Relaxed structures from a DFT study of these cases:
- Ni in place of one Sc atom 0.2 Å below the Al/Sc-terminated Al3Sc(111) surface
- Ni in place of one Sc atom 2.6 Å below the Al/Sc-terminated Al3Sc(111) surface
- Ni in place of one Sc atom 4.9 Å below the Al/Sc-terminated Al3Sc(111) surface

They can include metastable forms, forms that only their symmetry keeps from distorting, and reference structures, such as a clean host or a free molecule. Many lattices were held, and may come from another functional. Learned potentials proposed many of the starting structures, and made any amorphous part.

A slab (54 Al, 1 Ni and 17 Sc atoms), relaxed in rev-vdW-DF2 with the first 24 atoms held:
72
Lattice="10.0212 0 0 -5.0106 8.6786 0 0 0 25.3" pbc="T T F"
Sc 3.34 0 5.5
Al 8.351 0 5.5
Al 0.835 1.446 5.5
Al 5.846 1.446 5.5
Sc -1.67 2.893 5.5
Al 3.34 2.893 5.5
Al 0.835 4.339 5.5
Al 5.846 4.339 5.5
Al -1.67 5.786 5.5
Sc 3.34 5.786 5.5
Al -4.176 7.232 5.5
Al 0.835 7.232 5.5
Al 1.67 0 7.862
Sc 6.681 0 7.862
Al -0.835 1.446 7.862
Al 4.176 1.446 7.862
Sc 1.67 2.893 7.862
Al 6.681 2.893 7.862
Al -0.835 4.339 7.862
Al 4.175 4.339 7.862
Sc -3.34 5.786 7.862
Al 1.67 5.786 7.862
Al -0.835 7.232 7.862
Al 4.175 7.232 7.862
Sc 0.004 0.002 10.241
Al 5.02 0.001 10.239
Al 7.52 1.449 10.234
Al 2.505 1.456 10.24
Al 0.008 2.895 10.238
Sc 5.01 2.896 10.247
Al -2.506 4.342 10.239
Al 2.51 4.347 10.238
Sc 0.003 5.787 10.243
Al 5.01 5.788 10.241
Al -2.505 7.232 10.232
Al 2.506 7.235 10.243
Sc 3.34 0.002 12.609
Al 0.835 1.442 12.603
Al 5.85 1.443 12.594
Sc -1.666 2.896 12.618
Al 3.346 2.896 12.62
Al 0.84 4.346 12.606
Al 5.841 4.332 12.627
Al -1.671 5.786 12.595
Al 0.832 7.229 12.606
Al 5.84 7.23 12.601
Al 3.338 8.678 12.596
Sc 3.349 5.777 12.651
Sc 1.637 2.906 14.942
Sc -3.332 5.831 14.922
Sc 1.68 8.667 14.945
Al 1.707 0.027 15.013
Al 4.162 1.435 14.984
Al 9.164 1.472 14.999
Al 6.706 2.903 14.986
Al -0.869 4.342 15.012
Al 1.696 5.788 15.027
Al 4.165 7.218 15.024
Al -0.842 7.27 14.999
Al 4.202 4.294 15.179
Ni 5.306 2.403 16.871
Sc 0 0.074 17.29
Sc -0.053 5.822 17.299
Al 4.985 0.01 17.443
Al 2.601 1.507 17.383
Al 7.403 4.3 17.389
Al 2.446 4.426 17.423
Al 4.978 5.887 17.404
Al 7.526 1.477 17.481
Al -0.058 2.945 17.491
Al 2.511 7.247 17.514
Al -2.516 7.308 17.525

A slab (54 Al, 1 Ni and 17 Sc atoms), relaxed in rev-vdW-DF2 with the first 24 atoms held:
72
Lattice="10.0212 0 0 -5.0106 8.6786 0 0 0 25.3" pbc="T T F"
Sc 3.34 0 5.5
Al 8.351 0 5.5
Al 0.835 1.446 5.5
Al 5.846 1.446 5.5
Sc -1.67 2.893 5.5
Al 3.34 2.893 5.5
Al 0.835 4.339 5.5
Al 5.846 4.339 5.5
Al -1.67 5.786 5.5
Sc 3.34 5.786 5.5
Al -4.176 7.232 5.5
Al 0.835 7.232 5.5
Al 1.67 0 7.862
Sc 6.681 0 7.862
Al -0.835 1.446 7.862
Al 4.176 1.446 7.862
Sc 1.67 2.893 7.862
Al 6.681 2.893 7.862
Al -0.835 4.339 7.862
Al 4.175 4.339 7.862
Sc -3.34 5.786 7.862
Al 1.67 5.786 7.862
Al -0.835 7.232 7.862
Al 4.175 7.232 7.862
Sc 0.001 0.002 10.236
Al 5.018 0.003 10.237
Al 7.509 1.448 10.235
Al 2.504 1.454 10.237
Al 0.005 2.895 10.235
Sc 5.015 2.901 10.246
Al 2.51 4.335 10.234
Sc 0.001 5.787 10.236
Al -2.506 7.231 10.243
Al 2.504 7.238 10.235
Al 7.507 4.35 10.256
Al 5.025 5.783 10.255
Sc 3.355 0.027 12.597
Al 0.832 1.432 12.61
Al 5.841 1.467 12.623
Al 3.36 2.9 12.623
Sc 8.359 2.86 12.6
Al 0.811 4.344 12.615
Al -1.683 5.779 12.618
Sc 3.307 5.776 12.6
Al 0.823 7.223 12.61
Al 5.846 7.217 12.617
Al 3.356 8.66 12.615
Al 5.877 4.393 12.71
Ni -3.107 6.193 14.603
Sc 1.649 2.876 14.932
Sc 1.665 8.652 14.933
Al 4.134 1.375 15.018
Al 9.15 1.471 15.002
Al 6.668 2.942 14.995
Al -0.951 4.37 14.988
Al 4.223 4.353 14.995
Al 1.709 5.767 15.001
Al 4.259 7.147 14.988
Al -0.863 7.215 14.986
Al -3.343 8.647 14.985
Sc 9.987 0.013 17.291
Sc 4.972 2.826 17.309
Al 7.474 4.351 17.347
Sc 0.027 5.763 17.292
Al 5.04 5.755 17.346
Al -2.552 7.153 17.298
Al 2.495 1.391 17.445
Al -0.031 2.891 17.448
Al 2.52 7.204 17.447
Al -0.043 8.642 17.446
Al 7.493 1.435 17.461
Al 2.506 4.313 17.46

A slab (54 Al, 1 Ni and 17 Sc atoms), relaxed in rev-vdW-DF2 with the first 24 atoms held:
72
Lattice="10.0212 0 0 -5.0106 8.6786 0 0 0 25.3" pbc="T T F"
Sc 3.34 0 5.5
Al 8.351 0 5.5
Al 0.835 1.446 5.5
Al 5.846 1.446 5.5
Sc -1.67 2.893 5.5
Al 3.34 2.893 5.5
Al 0.835 4.339 5.5
Al 5.846 4.339 5.5
Al -1.67 5.786 5.5
Sc 3.34 5.786 5.5
Al -4.176 7.232 5.5
Al 0.835 7.232 5.5
Al 1.67 0 7.862
Sc 6.681 0 7.862
Al -0.835 1.446 7.862
Al 4.176 1.446 7.862
Sc 1.67 2.893 7.862
Al 6.681 2.893 7.862
Al -0.835 4.339 7.862
Al 4.175 4.339 7.862
Sc -3.34 5.786 7.862
Al 1.67 5.786 7.862
Al -0.835 7.232 7.862
Al 4.175 7.232 7.862
Sc 9.984 0.012 10.227
Al 7.484 1.454 10.243
Al 0.005 2.891 10.245
Sc 5.023 2.936 10.221
Al 2.508 4.333 10.247
Al -2.508 4.355 10.242
Sc 0.009 5.768 10.215
Al 5.023 5.812 10.244
Al 2.494 7.238 10.241
Al -2.478 7.273 10.287
Al -0.047 8.678 10.285
Al 2.543 1.385 10.359
Al 8.338 0.018 12.602
Al 5.704 1.399 12.598
Al 0.818 1.472 12.607
Al 3.319 2.923 12.6
Sc 8.32 2.904 12.603
Al 0.811 4.377 12.588
Al 5.827 4.351 12.602
Sc 3.346 5.814 12.604
Al -1.679 5.875 12.579
Al -4.072 7.33 12.603
Al 0.748 7.288 12.58
Ni 3.026 0.545 13.094
Al -0.919 7.36 14.846
Sc 6.674 0.036 14.936
Sc 1.617 2.971 14.932
Sc 6.639 5.793 14.939
Al 1.635 0.05 15.021
Al 4.136 1.494 15.026
Al 9.138 1.515 14.999
Al 6.667 2.923 14.986
Al -0.888 4.366 14.973
Al 4.128 4.405 14.994
Al 1.658 5.839 14.966
Al 4.141 7.247 14.998
Sc -0.053 5.857 17.224
Sc 9.965 0.057 17.29
Sc 4.97 2.957 17.286
Al 4.933 0.062 17.419
Al 7.491 4.378 17.447
Al 2.457 1.502 17.475
Al 7.48 1.52 17.524
Al -0.068 2.958 17.476
Al 2.467 4.423 17.507
Al 4.945 5.844 17.474
Al -2.54 7.324 17.464
Al 2.464 7.266 17.47

A slab (54 Al, 1 Ni and 17 Sc atoms), relaxed in rev-vdW-DF2 with the first 24 atoms held:
72
Lattice="10.0212 0 0 -5.0106 8.6786 0 0 0 25.3" pbc="T T F"
Sc 3.34 0 5.5
Al 8.351 0 5.5
Al 0.835 1.446 5.5
Al 5.846 1.446 5.5
Sc -1.67 2.893 5.5
Al 3.34 2.893 5.5
Al 0.835 4.339 5.5
Al 5.846 4.339 5.5
Al -1.67 5.786 5.5
Sc 3.34 5.786 5.5
Al -4.176 7.232 5.5
Al 0.835 7.232 5.5
Al 1.67 0 7.862
Sc 6.681 0 7.862
Al -0.835 1.446 7.862
Al 4.176 1.446 7.862
Sc 1.67 2.893 7.862
Al 6.681 2.893 7.862
Al -0.835 4.339 7.862
Al 4.175 4.339 7.862
Sc -3.34 5.786 7.862
Al 1.67 5.786 7.862
Al -0.835 7.232 7.862
Al 4.175 7.232 7.862
Al 2.506 1.431 10.25
Al 7.509 1.444 10.235
Al 0.012 2.871 10.248
Sc 5.024 2.916 10.219
Al 2.507 4.332 10.234
Al -2.506 4.351 10.246
Sc 0.006 5.75 10.224
Al 5.022 5.791 10.246
Al 2.48 7.231 10.248
Al -0.013 8.672 10.249
Sc 4.977 8.666 10.224
Al -2.475 7.284 10.341
Ni 3.64 0.516 12.245
Al 0.941 1.357 12.596
Al 5.857 1.435 12.587
Al 3.326 2.896 12.587
Sc 8.355 2.863 12.598
Al 0.816 4.32 12.59
Al 5.833 4.317 12.589
Al -1.7 5.826 12.604
Sc 3.313 5.774 12.598
Al -4.126 7.226 12.604
Al 0.705 7.279 12.596
Al 3.334 8.652 12.59
Al 4.108 1.329 14.848
Sc 1.637 2.883 14.93
Sc 6.635 5.705 14.939
Al -0.901 7.212 14.917
Al -3.325 8.611 14.917
Sc 1.679 8.644 14.929
Al 9.169 1.427 14.991
Al 6.681 2.844 14.954
Al -0.879 4.27 14.993
Al 4.134 4.315 14.954
Al 1.663 5.76 14.991
Al 4.139 7.159 14.993
Sc 4.974 2.829 17.209
Sc -0.029 5.716 17.284
Sc 4.966 8.618 17.284
Al 2.485 1.362 17.386
Al -0.063 8.618 17.385
Al 7.49 1.414 17.476
Al -0.051 2.829 17.47
Al 2.491 4.301 17.477
Al 7.498 4.257 17.458
Al 4.949 5.729 17.458
Al -2.534 7.182 17.453
Al 2.476 7.156 17.47
